Relaxed structures from a DFT study of an O vacancy in amorphous In-Ga-Zn oxide (In:Ga:Zn = 3:1:2)

They can include metastable forms and reference structures, such as a clean host or a free molecule. Learned potentials proposed many of the starting structures, and made any amorphous part.

A periodic cell (Ga12In36O95Zn24, charge +2), relaxed in r2SCAN:
167
Lattice="12.8884 0 0 0 12.8884 0 0 0 12.8884" pbc="T T T"
Zn 3.418 1.481 0.042
O 2.846 8.768 0.005
In 10.561 2.131 0.128
In 9.179 5.279 0.108
O 10.6 6.936 0.268
O 9.372 0.081 0.488
O 4.443 3.005 0.579
In 6.562 3.062 0.714
O 8.612 2.576 0.875
O 0.493 7.216 0.964
O 1.964 1.037 1.241
O 4.89 10.476 1.164
Zn 10.727 11.482 1.264
O 8.03 7.561 1.362
Ga 5.625 12.292 1.395
O 0.346 4.538 1.506
O 5.051 7.38 1.513
In 6.431 9.047 1.45
O 7.393 11.488 1.56
O 12.394 12.343 1.644
In 0.35 2.448 1.656
Zn 6.495 6.038 1.68
In 1.448 8.935 1.671
Ga 8.402 1.002 1.852
In 11.813 6.104 1.948
O 6.525 1.107 1.986
O 2.142 10.901 1.964
O 9.838 5.207 2.146
O 11.2 2.225 2.339
O 6.05 4.26 2.411
Zn 4.204 3.646 2.459
O 3.011 5.074 2.82
Zn 2.95 0.884 2.947
O 4.543 12.464 2.939
O 10.28 10.937 3.071
In 9.038 6.984 3.223
O 11.042 7.585 3.223
In 3.982 10.394 3.177
O 2.801 8.559 3.292
In 0.641 11.671 3.278
O 9.014 0.393 3.445
O 6.132 9.71 3.391
O 0.141 9.641 3.489
In 8.233 11.026 3.53
O 1.21 2.53 3.574
Zn 10.927 0.704 3.684
In 10.307 3.815 3.74
O 7.052 6.454 3.7
In 3.781 6.746 3.708
O 8.336 3.197 3.756
O 4.135 2.209 3.884
In 1.291 4.61 3.932
O 12.132 4.977 3.949
In 5.774 0.834 4.066
O 8.749 8.989 4.252
In 10.962 9.421 4.32
In 6.873 4.409 4.418
O 2.116 12.753 4.385
O 1.726 6.565 4.758
In 6.717 8.351 4.818
O 7.059 12.16 4.804
O 12.317 12.764 4.787
Zn 8.453 1.641 4.926
O 9.74 5.732 5.021
Zn 11.545 6.493 4.997
In 1.282 8.714 5.022
O 10.336 2.088 5.202
In 0.884 1.414 5.279
O 5.006 4.734 5.299
O 3.777 10.386 5.268
O 4.761 7.45 5.405
O 6.65 1.986 5.602
Zn 3.838 3.213 5.567
O 12.077 8.153 5.743
O 2.079 4.003 5.979
O 1.085 10.541 6.289
In 2.885 11.882 6.303
O 7.25 7.232 6.453
Zn 4.241 8.993 6.512
O 6.46 9.77 6.458
O 10.748 10.443 6.51
Ga 6.531 11.575 6.472
O 12.632 2.656 6.57
Zn 8.869 6.187 6.641
O 7.509 4.631 6.746
O 5.056 12.744 6.672
In 2.2 6.165 6.755
In 12.414 11.796 6.826
Ga 10.918 2.122 6.938
In 5.682 5.896 6.906
O 2.303 8.249 6.864
O 1.679 0.573 7.049
Ga 5.764 1.506 7.176
O 4.208 2.5 7.423
Zn 11.042 8.611 7.405
Ga 0.928 3.639 7.519
Zn 9.622 11.647 7.519
O 11.044 0.361 7.606
O 0.552 5.407 7.753
O 7.779 12.05 7.76
O 9.783 3.02 8.032
O 9.369 7.642 8.009
Ga 8.03 3.563 8.12
O 3.807 5.849 8.074
In 7.147 8.524 8.076
In 1.081 9.336 8.206
O 4.818 8.987 8.406
O 6.858 2.167 8.508
O 2.984 11.625 8.529
In 2.963 1.057 8.719
Zn 3.749 4.027 8.743
O 12.38 8.155 8.74
O 2.017 3.127 8.925
O 6.284 6.618 8.884
O 12.848 11.038 8.866
Zn 12.649 6.268 9.246
Zn 4.417 7.31 9.392
Ga 3.851 10.248 9.378
O 12.045 2.519 9.558
O 10.823 5.667 9.555
Zn 7.993 11.376 9.618
O 9.973 11.592 9.556
In 11.132 0.545 9.781
O 4.773 0.994 9.817
O 8.112 4.238 9.836
Ga 9.717 7.095 9.752
O 2.476 9.022 9.765
O 7.586 9.516 9.757
Zn 1.197 11.95 10.042
Ga 5.914 2.423 10.107
In 10.283 3.724 10.09
O 5.032 4.075 10.282
O 1.826 0.827 10.477
In 6.755 5.662 10.707
In 11.317 10.426 10.725
In 0.789 2.597 10.781
O 10.486 8.462 10.783
O 9.848 1.697 10.942
O 4.785 10.668 10.896
Zn 6.168 9.254 11.025
O 0.469 6.126 11.093
Zn 5.412 12.547 11.069
O 8.521 6.755 11.173
O 12.203 12.305 11.19
O 5.222 7.51 11.256
O 7.422 12.194 11.327
Zn 1.673 9.388 11.449
Zn 8.225 1.073 11.584
O 6.629 2.059 11.718
O 1.961 11.359 11.814
Zn 3.933 4.102 11.924
In 12.149 7.54 11.927
O 12.752 9.495 12.013
O 2.074 3.455 12.087
O 10.593 4.065 12.163
O 3.369 5.821 12.525
In 9.108 8.38 12.519
O 7.359 9.6 12.532
O 12.616 1.786 12.622
O 9.927 10.417 12.692
Zn 3.59 10.898 12.714
O 7.066 5.048 12.788
In 1.404 5.386 12.825
Ga 4.111 7.433 12.776
Ga 8.272 11.323 12.772
In 0.663 12.651 12.829
O 4.597 12.836 12.822

A periodic cell (Ga12In36O95Zn24, charge +2), relaxed in HSE06:
167
Lattice="12.8884 0 0 0 12.8884 0 0 0 12.8884" pbc="T T T"
O 2.84 8.774 0.005
Zn 3.471 1.448 0.116
In 10.566 2.157 0.138
In 9.19 5.306 0.1
O 10.595 6.954 0.257
O 9.357 0.05 0.498
O 4.45 3.012 0.578
In 6.575 3.061 0.707
O 8.607 2.534 0.874
O 0.479 7.25 0.961
O 4.886 10.469 1.184
O 1.964 1.058 1.254
Zn 10.715 11.47 1.264
O 0.329 4.562 1.448
O 5.075 7.387 1.449
O 8.04 7.57 1.353
In 6.424 9.039 1.446
Ga 5.633 12.264 1.425
O 7.393 11.456 1.575
O 12.4 12.302 1.641
In 0.365 2.491 1.653
Zn 6.49 6.043 1.654
In 1.48 8.914 1.697
Ga 8.401 0.972 1.858
In 11.82 6.114 1.931
O 6.529 1.082 2.006
O 2.153 10.865 2.007
O 9.852 5.219 2.128
O 11.216 2.247 2.328
O 6.064 4.26 2.389
Zn 4.22 3.65 2.472
O 3.015 5.055 2.903
Zn 2.955 0.864 2.967
O 4.547 12.446 2.961
O 10.264 10.911 3.063
In 9.038 6.988 3.202
O 11.034 7.584 3.199
In 3.985 10.374 3.193
O 2.801 8.531 3.317
In 0.635 11.652 3.274
O 6.105 9.66 3.388
O 9.028 0.4 3.456
O 0.145 9.635 3.505
In 8.239 11.007 3.531
O 1.177 2.543 3.592
Zn 10.936 0.745 3.692
In 10.319 3.84 3.726
O 7.065 6.459 3.684
O 8.357 3.235 3.765
In 3.733 6.729 3.788
O 4.146 2.194 3.888
O 12.149 4.989 3.923
In 1.293 4.6 3.998
In 5.779 0.81 4.08
O 8.74 8.98 4.241
In 10.957 9.407 4.291
In 6.884 4.433 4.383
O 2.088 12.736 4.372
O 1.708 6.566 4.808
In 6.716 8.336 4.818
O 7.053 12.116 4.783
O 12.311 12.761 4.789
Zn 8.476 1.673 4.914
O 9.744 5.744 5.003
Zn 11.541 6.5 4.968
In 1.259 8.718 5.045
O 10.36 2.127 5.202
In 0.877 1.392 5.273
O 5.052 4.719 5.302
O 3.756 10.379 5.274
O 4.761 7.431 5.428
O 6.673 1.949 5.594
Zn 3.866 3.21 5.575
O 12.05 8.168 5.718
O 2.108 4.021 5.993
O 1.068 10.55 6.296
In 2.878 11.878 6.297
O 7.247 7.224 6.447
Zn 4.235 8.988 6.517
O 6.448 9.751 6.463
O 10.72 10.453 6.504
Ga 6.532 11.557 6.461
O 12.66 2.643 6.581
Zn 8.867 6.174 6.632
O 5.078 12.742 6.649
O 7.527 4.623 6.765
In 2.196 6.184 6.8
In 12.376 11.773 6.811
Ga 10.938 2.131 6.939
In 5.706 5.875 6.906
O 2.275 8.259 6.877
O 1.761 0.617 7.007
Ga 5.79 1.494 7.172
O 4.248 2.5 7.426
Zn 11.014 8.62 7.385
Ga 0.964 3.629 7.513
Zn 9.619 11.675 7.527
O 11.053 0.369 7.606
O 0.577 5.388 7.779
O 7.769 12.036 7.751
O 9.794 3.005 8.042
O 9.355 7.638 8.008
Ga 8.044 3.549 8.129
O 3.829 5.837 8.061
In 7.146 8.508 8.067
In 1.051 9.355 8.21
O 4.793 8.975 8.418
O 6.866 2.161 8.514
O 3.02 11.641 8.496
In 2.989 1.045 8.706
Zn 3.768 4.015 8.745
O 12.364 8.156 8.693
O 12.835 11.06 8.847
O 2.038 3.116 8.917
O 6.309 6.597 8.879
Zn 12.626 6.279 9.234
Zn 4.456 7.284 9.379
Ga 3.835 10.255 9.37
O 10.807 5.658 9.544
O 12.039 2.515 9.585
Zn 7.986 11.371 9.614
O 9.966 11.612 9.562
Ga 9.723 7.098 9.746
O 7.557 9.516 9.733
In 11.123 0.558 9.784
O 4.779 0.996 9.827
O 8.124 4.223 9.84
O 2.417 9.105 9.768
Ga 5.92 2.419 10.112
In 10.286 3.721 10.096
Zn 1.167 11.951 10.057
O 5.039 4.069 10.296
O 1.82 0.822 10.422
In 6.782 5.642 10.697
In 11.28 10.451 10.739
In 0.803 2.573 10.763
O 10.475 8.474 10.773
O 4.768 10.671 10.89
O 9.858 1.695 10.967
Zn 6.152 9.255 11.017
O 0.445 6.205 11.084
Zn 5.415 12.542 11.075
O 8.523 6.759 11.163
O 5.208 7.504 11.235
O 12.196 12.32 11.181
O 7.426 12.189 11.33
Zn 1.662 9.432 11.477
Zn 8.234 1.067 11.62
O 6.639 2.064 11.72
Zn 3.908 4.112 11.933
In 12.133 7.591 11.94
O 1.95 11.402 11.853
O 2.037 3.508 12.039
O 12.725 9.53 11.979
O 10.568 4.069 12.161
O 3.339 5.832 12.539
In 9.092 8.382 12.504
O 7.346 9.593 12.53
O 12.617 1.792 12.641
O 9.91 10.404 12.683
Zn 3.595 10.9 12.722
O 7.095 5.04 12.775
In 1.369 5.412 12.769
Ga 4.101 7.435 12.751
Ga 8.259 11.311 12.776
In 0.636 12.676 12.838
O 4.63 12.817 12.844

A periodic cell (Ga12In36O95Zn24, charge +2), relaxed in r2SCAN:
167
Lattice="12.8884 0 0 0 12.8884 0 0 0 12.8884" pbc="T T T"
Zn 3.502 1.429 0.046
O 2.889 8.771 0.013
In 10.579 2.166 0.106
In 9.194 5.292 0.101
O 10.616 6.948 0.281
O 9.345 0.178 0.366
O 4.495 2.991 0.517
In 6.607 3.091 0.656
O 8.666 2.679 0.888
O 0.516 7.27 1.005
O 2 1.009 1.176
O 4.918 10.489 1.168
Zn 10.835 11.371 1.312
O 8.063 7.581 1.353
In 6.478 9.081 1.444
Ga 5.675 12.298 1.383
O 0.359 4.559 1.493
O 5.111 7.417 1.475
O 7.438 11.516 1.548
In 0.392 2.448 1.586
Zn 6.532 6.069 1.658
In 1.524 8.966 1.709
O 12.455 12.308 1.651
Ga 8.436 1.058 1.793
O 6.562 1.141 1.934
In 11.829 6.118 1.958
O 2.191 10.929 2.034
O 9.853 5.229 2.136
O 11.243 2.229 2.288
Zn 4.241 3.689 2.383
O 6.091 4.289 2.363
O 3.034 5.125 2.692
Zn 2.953 0.932 2.931
O 4.582 12.495 2.917
In 9.069 7.013 3.216
O 11.081 7.605 3.237
In 4.038 10.417 3.199
O 10.367 11.027 3.163
O 2.858 8.558 3.327
O 9.07 0.422 3.359
O 6.199 9.771 3.383
In 0.714 11.729 3.35
O 1.255 2.489 3.478
O 0.183 9.68 3.522
In 8.286 11.077 3.518
Zn 10.989 0.686 3.656
O 8.351 3.194 3.736
In 10.322 3.8 3.691
O 7.084 6.488 3.685
In 3.811 6.708 3.735
O 4.179 2.261 3.802
In 1.318 4.59 3.811
O 12.144 4.958 3.927
In 5.806 0.895 4.004
O 8.802 9.025 4.219
In 11.011 9.441 4.344
In 6.907 4.438 4.382
O 2.205 12.85 4.448
O 1.737 6.521 4.718
O 12.432 0.004 4.805
In 6.763 8.403 4.811
O 7.145 12.265 4.797
Zn 8.45 1.606 4.87
O 9.753 5.734 5.004
Zn 11.562 6.465 4.99
In 1.29 8.653 5.011
O 10.333 2.062 5.157
O 5.01 4.799 5.211
O 3.896 10.421 5.296
In 1.037 1.641 5.366
O 4.819 7.491 5.372
Zn 3.863 3.26 5.493
O 6.646 2.042 5.562
O 2.061 3.905 5.767
O 12.108 8.109 5.769
O 1.186 10.523 6.262
In 2.964 11.925 6.296
O 7.275 7.245 6.43
O 6.651 9.834 6.43
Zn 4.144 8.934 6.477
O 10.883 10.483 6.47
Ga 6.614 11.632 6.459
O 12.613 2.714 6.647
Zn 8.887 6.208 6.618
O 7.509 4.65 6.704
In 2.103 5.934 6.704
O 5.114 12.759 6.696
O 2.27 8.097 6.845
In 12.563 11.887 6.779
Ga 10.898 2.11 6.876
In 5.68 5.925 6.859
O 1.645 0.546 7.092
Ga 5.774 1.554 7.138
O 4.199 2.517 7.377
Zn 11.069 8.634 7.384
Zn 9.699 11.638 7.441
O 11.116 0.386 7.619
O 7.885 12.105 7.737
O 0.511 5.359 7.88
O 9.815 3.044 8.006
O 3.787 5.836 7.994
O 9.409 7.672 7.988
In 7.157 8.542 8.039
Ga 0.469 3.545 8.089
Ga 8.052 3.591 8.077
In 1.169 9.331 8.143
O 4.847 9.008 8.313
O 6.871 2.209 8.471
O 3.031 11.649 8.535
In 2.989 1.1 8.721
Zn 3.744 4.04 8.705
O 6.256 6.635 8.842
O 12.379 8.325 8.82
O 0.086 11.068 8.808
O 2.047 3.125 8.996
Zn 12.68 6.412 9.303
Zn 4.387 7.333 9.329
Ga 3.925 10.262 9.334
O 12.23 2.803 9.489
O 10.07 11.508 9.478
O 10.865 5.745 9.556
Zn 8.085 11.344 9.568
O 2.561 9.004 9.718
O 7.626 9.503 9.728
In 11.16 0.472 9.752
O 4.807 1.016 9.814
O 8.15 4.307 9.775
Ga 9.723 7.149 9.75
Zn 1.33 11.945 10.025
Ga 5.948 2.446 10.088
In 10.296 3.804 10.05
O 5.041 4.083 10.258
In 11.552 10.312 10.418
O 1.895 0.832 10.517
In 6.762 5.702 10.669
O 9.965 1.739 10.834
O 10.5 8.498 10.802
In 0.861 2.573 10.903
O 4.852 10.675 10.852
Zn 6.222 9.245 11.005
Zn 5.512 12.552 11.014
O 0.53 6.237 11.125
O 12.283 12.265 11.109
O 8.527 6.797 11.158
O 5.238 7.533 11.201
O 7.511 12.19 11.257
Zn 1.765 9.344 11.422
Zn 8.332 1.062 11.515
O 6.761 2.094 11.655
O 2.034 11.331 11.802
Zn 3.934 4.107 11.897
O 12.828 9.52 11.919
In 12.164 7.593 11.988
O 10.609 4.088 12.123
O 2.073 3.518 12.192
O 3.418 5.849 12.474
In 9.131 8.416 12.523
O 7.377 9.634 12.512
O 12.618 1.744 12.582
O 7.087 5.078 12.742
Zn 3.688 10.898 12.657
Ga 4.173 7.45 12.751
O 9.926 10.401 12.841
Ga 8.324 11.353 12.764
In 0.691 12.585 12.811
O 4.7 12.822 12.773
In 1.459 5.473 12.864

A periodic cell (Ga12In36O95Zn24, charge +2), relaxed in HSE06:
167
Lattice="12.8884 0 0 0 12.8884 0 0 0 12.8884" pbc="T T T"
O 2.886 8.795 0.006
Zn 3.538 1.451 0.116
In 10.602 2.187 0.131
In 9.22 5.344 0.073
O 10.633 6.976 0.251
O 9.421 0.103 0.414
O 4.518 3.023 0.534
In 6.632 3.086 0.667
O 8.653 2.557 0.852
O 0.523 7.286 0.984
O 2.008 1.052 1.214
O 4.931 10.492 1.179
O 8.095 7.61 1.328
Zn 10.777 11.468 1.252
O 0.358 4.578 1.445
O 5.15 7.43 1.38
In 6.478 9.071 1.416
Ga 5.679 12.285 1.405
O 7.461 11.524 1.528
In 0.412 2.494 1.618
Zn 6.53 6.075 1.627
O 12.458 12.309 1.65
In 1.543 8.944 1.722
Ga 8.436 0.965 1.799
In 11.849 6.129 1.929
O 6.569 1.112 1.968
O 9.873 5.243 2.101
O 2.199 10.896 2.053
O 11.26 2.266 2.287
O 6.114 4.292 2.349
Zn 4.267 3.694 2.42
O 3.037 5.097 2.803
O 4.586 12.47 2.938
Zn 2.971 0.902 2.963
O 10.304 10.929 3.048
In 9.077 7.025 3.185
O 11.079 7.605 3.192
In 4.042 10.394 3.202
O 2.86 8.539 3.332
In 0.7 11.704 3.327
O 9.094 0.414 3.389
O 6.2 9.723 3.361
O 1.214 2.51 3.538
O 0.189 9.677 3.537
In 8.273 11.024 3.505
Zn 11.004 0.755 3.666
O 8.376 3.244 3.734
In 10.334 3.847 3.681
O 7.102 6.498 3.651
O 4.191 2.236 3.822
In 3.737 6.701 3.824
In 1.319 4.586 3.916
O 12.161 4.98 3.894
In 5.81 0.857 4.03
O 8.796 9.001 4.234
In 6.927 4.47 4.349
In 11.004 9.434 4.291
O 2.168 12.809 4.432
Zn 8.48 1.653 4.846
O 1.701 6.549 4.768
In 6.754 8.376 4.802
O 7.118 12.185 4.755
O 12.404 12.849 4.804
Zn 11.561 6.49 4.948
O 9.76 5.751 4.975
In 1.266 8.673 5.051
O 10.362 2.118 5.152
O 5.077 4.764 5.237
In 0.988 1.546 5.35
O 3.846 10.394 5.289
O 4.816 7.464 5.393
Zn 3.877 3.257 5.512
O 6.687 1.983 5.562
O 12.072 8.146 5.718
O 2.116 3.984 5.824
O 1.161 10.519 6.305
In 2.945 11.899 6.297
O 7.271 7.233 6.419
O 6.585 9.795 6.43
Ga 6.601 11.596 6.43
Zn 4.151 8.927 6.497
O 10.848 10.495 6.469
O 12.643 2.689 6.637
Zn 8.892 6.199 6.604
O 7.55 4.639 6.728
O 5.123 12.748 6.65
In 2.114 5.974 6.757
In 12.524 11.842 6.805
Ga 10.919 2.121 6.873
In 5.716 5.895 6.869
O 2.255 8.117 6.874
O 1.67 0.542 7.069
Ga 5.797 1.525 7.133
O 4.23 2.49 7.38
Zn 11.055 8.646 7.365
Zn 9.694 11.661 7.467
O 11.124 0.396 7.616
O 7.861 12.081 7.706
O 0.54 5.315 7.89
O 9.826 3.006 8.027
O 3.828 5.825 7.999
O 9.391 7.671 7.981
In 7.168 8.528 8.027
Ga 0.514 3.508 8.073
Ga 8.069 3.567 8.09
In 1.111 9.33 8.184
O 4.818 8.993 8.352
O 6.874 2.197 8.476
O 3.065 11.67 8.507
In 2.999 1.07 8.709
Zn 3.762 4.017 8.693
O 12.382 8.214 8.717
O 6.314 6.616 8.839
O 0.012 11.058 8.845
O 2.074 3.097 8.991
Zn 12.661 6.364 9.281
Zn 4.453 7.293 9.318
Ga 3.897 10.27 9.343
O 12.249 2.781 9.488
O 10.84 5.713 9.537
O 10.027 11.588 9.515
Zn 8.042 11.381 9.556
In 11.167 0.519 9.736
Ga 9.745 7.147 9.726
O 2.482 9.111 9.746
O 7.597 9.533 9.693
O 4.799 1.024 9.825
O 8.162 4.269 9.791
Zn 1.261 11.93 10.04
Ga 5.944 2.445 10.087
In 10.305 3.788 10.062
O 5.058 4.089 10.26
O 1.851 0.813 10.451
In 11.382 10.438 10.649
In 6.804 5.676 10.66
O 10.518 8.497 10.77
O 9.985 1.744 10.87
In 0.882 2.554 10.892
O 4.832 10.689 10.858
Zn 6.21 9.261 10.985
Zn 5.489 12.565 11.038
O 0.498 6.246 11.117
O 8.546 6.8 11.139
O 12.247 12.341 11.149
O 5.235 7.535 11.175
O 7.506 12.227 11.266
Zn 8.336 1.102 11.542
Zn 1.724 9.418 11.462
O 6.744 2.103 11.662
O 2.008 11.389 11.845
Zn 3.949 4.134 11.908
In 12.177 7.626 11.966
O 12.784 9.559 11.953
O 2.086 3.533 12.145
O 10.588 4.087 12.129
O 3.393 5.867 12.487
In 9.139 8.42 12.49
O 7.391 9.636 12.498
O 12.644 1.788 12.614
O 7.132 5.068 12.734
Ga 4.158 7.467 12.71
O 9.963 10.43 12.675
Zn 3.676 10.91 12.678
Ga 8.321 11.347 12.726
In 1.437 5.468 12.812
In 0.687 12.644 12.835
O 4.699 12.828 12.807

A periodic cell (Ga12In36O95Zn24, charge +2), relaxed in r2SCAN:
167
Lattice="12.8884 0 0 0 12.8884 0 0 0 12.8884" pbc="T T T"
In 1.449 5.43 0.001
O 2.872 8.784 0.028
Zn 3.443 1.476 0.06
In 9.167 5.33 0.081
In 10.556 2.087 0.16
O 10.611 6.942 0.272
O 9.564 0.017 0.454
O 4.452 3.013 0.569
O 8.525 2.333 0.704
In 6.56 3.05 0.73
O 0.505 7.236 1.005
O 1.972 1.014 1.216
O 4.936 10.496 1.179
O 8.052 7.562 1.338
Zn 10.785 11.448 1.274
In 6.449 9.03 1.433
Ga 5.615 12.325 1.4
O 0.334 4.535 1.507
O 5.089 7.398 1.466
O 7.476 11.703 1.504
In 0.355 2.434 1.627
Zn 6.492 6.036 1.675
In 1.491 8.939 1.723
O 12.449 12.315 1.682
Ga 8.341 0.769 1.753
O 6.476 1.142 2.011
In 11.8 6.092 1.95
O 2.171 10.901 2.04
O 9.812 5.203 2.121
O 11.202 2.237 2.309
Zn 4.192 3.675 2.435
O 6.043 4.276 2.405
O 2.984 5.115 2.726
O 4.525 12.464 2.946
Zn 2.913 0.912 2.959
O 10.277 10.893 3.055
In 9.035 6.987 3.222
O 11.049 7.571 3.228
In 4.011 10.392 3.202
O 2.84 8.537 3.339
O 9.056 0.371 3.377
O 6.249 9.78 3.361
In 0.682 11.7 3.362
O 1.202 2.478 3.522
O 0.157 9.655 3.533
In 8.242 11.021 3.539
Zn 10.959 0.712 3.668
O 8.313 3.208 3.703
In 10.283 3.804 3.713
O 7.046 6.479 3.691
O 4.119 2.243 3.845
In 3.76 6.679 3.796
In 1.275 4.576 3.86
O 12.106 4.948 3.932
In 5.732 0.86 4.062
O 8.781 8.969 4.275
In 10.976 9.409 4.331
In 6.868 4.419 4.415
O 2.155 12.82 4.465
Zn 8.4 1.599 4.807
O 1.694 6.519 4.751
In 6.734 8.388 4.828
O 7.108 12.239 4.797
O 12.371 12.85 4.817
O 9.715 5.718 5.013
Zn 11.526 6.457 4.99
In 1.252 8.647 5.044
O 10.28 2.066 5.16
O 4.965 4.802 5.236
O 3.872 10.402 5.301
In 0.968 1.584 5.378
O 4.795 7.498 5.391
Zn 3.809 3.259 5.523
O 6.617 2.053 5.561
O 2.019 3.918 5.81
O 12.066 8.105 5.758
O 1.146 10.505 6.292
In 2.919 11.895 6.307
O 6.614 9.825 6.443
O 7.235 7.241 6.461
Zn 4.112 8.93 6.511
O 10.833 10.458 6.494
Ga 6.578 11.624 6.464
Zn 8.851 6.207 6.626
O 5.079 12.77 6.648
O 12.558 2.674 6.65
O 7.474 4.644 6.726
In 2.052 5.939 6.745
In 12.511 11.847 6.821
Ga 10.836 2.085 6.881
In 5.644 5.923 6.89
O 2.245 8.098 6.876
O 1.592 0.517 7.107
Ga 5.736 1.558 7.136
O 4.157 2.51 7.39
Zn 11.056 8.617 7.408
Zn 9.656 11.609 7.479
O 11.062 0.364 7.628
O 7.84 12.108 7.744
O 0.462 5.299 7.883
O 9.772 3.014 8.034
O 3.752 5.842 8.02
O 9.375 7.65 8.006
Ga 0.429 3.49 8.087
Ga 8.019 3.582 8.098
In 7.133 8.548 8.069
In 1.122 9.315 8.199
O 4.826 9.014 8.345
O 6.824 2.207 8.477
O 3.007 11.633 8.53
In 2.935 1.065 8.729
Zn 3.677 4.037 8.704
O 12.388 8.192 8.765
O 6.232 6.634 8.874
O 0.006 11.029 8.857
O 2.002 3.093 9.008
Zn 12.649 6.335 9.316
Zn 4.365 7.339 9.357
Ga 3.9 10.27 9.365
O 12.188 2.746 9.507
O 10.003 11.535 9.527
O 10.825 5.687 9.594
Zn 8.011 11.412 9.592
O 7.593 9.55 9.747
In 11.118 0.483 9.757
O 4.759 0.99 9.785
O 8.106 4.276 9.809
Ga 9.706 7.108 9.751
O 2.544 9.004 9.757
Ga 5.856 2.451 10.062
In 10.255 3.757 10.095
Zn 1.23 11.927 10.054
O 4.984 4.101 10.246
O 1.838 0.804 10.522
In 6.725 5.681 10.693
In 11.368 10.391 10.675
O 10.505 8.447 10.786
O 9.913 1.716 10.868
In 0.832 2.56 10.918
O 4.835 10.7 10.879
Zn 6.205 9.272 11.036
O 0.495 6.144 11.143
Zn 5.476 12.595 11.062
O 8.499 6.781 11.171
O 5.232 7.551 11.228
O 12.233 12.302 11.161
O 7.504 12.282 11.299
Zn 1.723 9.363 11.445
Zn 8.23 1.23 11.562
O 6.566 2.089 11.67
O 1.996 11.331 11.822
Zn 3.938 4.105 11.918
In 12.17 7.558 11.966
O 12.795 9.501 11.98
O 2.083 3.47 12.201
O 10.532 4.026 12.181
O 3.39 5.849 12.463
In 9.127 8.405 12.514
O 12.605 1.749 12.612
O 7.39 9.669 12.55
O 9.982 10.388 12.671
Zn 3.656 10.896 12.685
Ga 8.364 11.367 12.709
O 7.064 5.037 12.774
Ga 4.137 7.451 12.753
In 0.685 12.596 12.847
O 4.615 12.835 12.802
